Crystal record: SrIrRhO6 (P312)

SrIrRhO6 was modelled from SrIr2O6 (P-31m; itself a constructed crystal) by replacing 50% of the Ir by Rh in an ordered pattern.

How was it computed?
VASP relaxed the cell in r2SCAN, with PBE PAW potentials (O, Sr_sv, Rh_pv, Ir), a 520 eV cutoff, Gaussian smearing of 0.1 eV. That geometry also served for PBEsol+SOC (VASP). A copy was also relaxed with PBEsol (Quantum ESPRESSO).

Computing times, on virtual CPUs of a shared Intel Xeon server
Method | k-points | One run
r2SCAN (VASP) | 7×7×6 | not given
r2SCAN (GPAW) | 7×7×6 | 6.6 min on 8 CPUs
PBEsol (Quantum ESPRESSO) | 7×7×6 | not given
PBEsol+SOC (VASP) | 7×7×6 | not given
r2SCAN-L (VASP) | 7×7×6 | not given
TPSS (VASP) | 7×7×6 | not given
One run is the wall time to compute the 9-atom cell from scratch, at fixed geometry with those k-points, plus any analysis of its bands, orbitals and charges, which differs between methods.

r2SCAN tends to overstate a metal's moments. r2SCAN often misses the gap of magnetic compounds like this one. The density of states is a broadened average over interpolated bands, and can be 20% or more from the value at the Fermi level itself. The spins were started parallel, and another order may lie lower.

Where are the atoms?
The crystal is trigonal, P312 (No. 149), with a = 5.253 Å, c = 5.238 Å. Its sites are O 6l (0.3808, 0.0048, 0.298); Sr 1a (0, 0, 0); Rh 1d (1/3, 2/3, 1/2); Ir 1f (2/3, 1/3, 1/2).

What does the calculation predict?
Method | Formation energy (eV/atom) | Spin moment per atom (μB) | Volume per atom (Å³) | Density of states within 0.4 eV of E_F (states/eV per atom)
r2SCAN | −1.398 | 0.23 | 13.91 | 0.53
PBEsol | −1.313 | 0.20 | 13.66 | 0.65
PBEsol+SOC | n/a | 0.01 | n/a | 0.68

It has no band gap in r2SCAN, and the states at the Fermi level are mainly O p, Rh d and Ir d. The hybrid HSE06 in the program VASP has no result, as it failed a test of convergence.

What is known of its stability?
At 0 K, the machine-learned potential MACE-MPA-0 finds no imaginary vibration in a supercell of 72 atoms. Its r2SCAN energy of mixing from SrIr2O6 and SrRh2O6 in the P-31m structure is −21 meV/atom.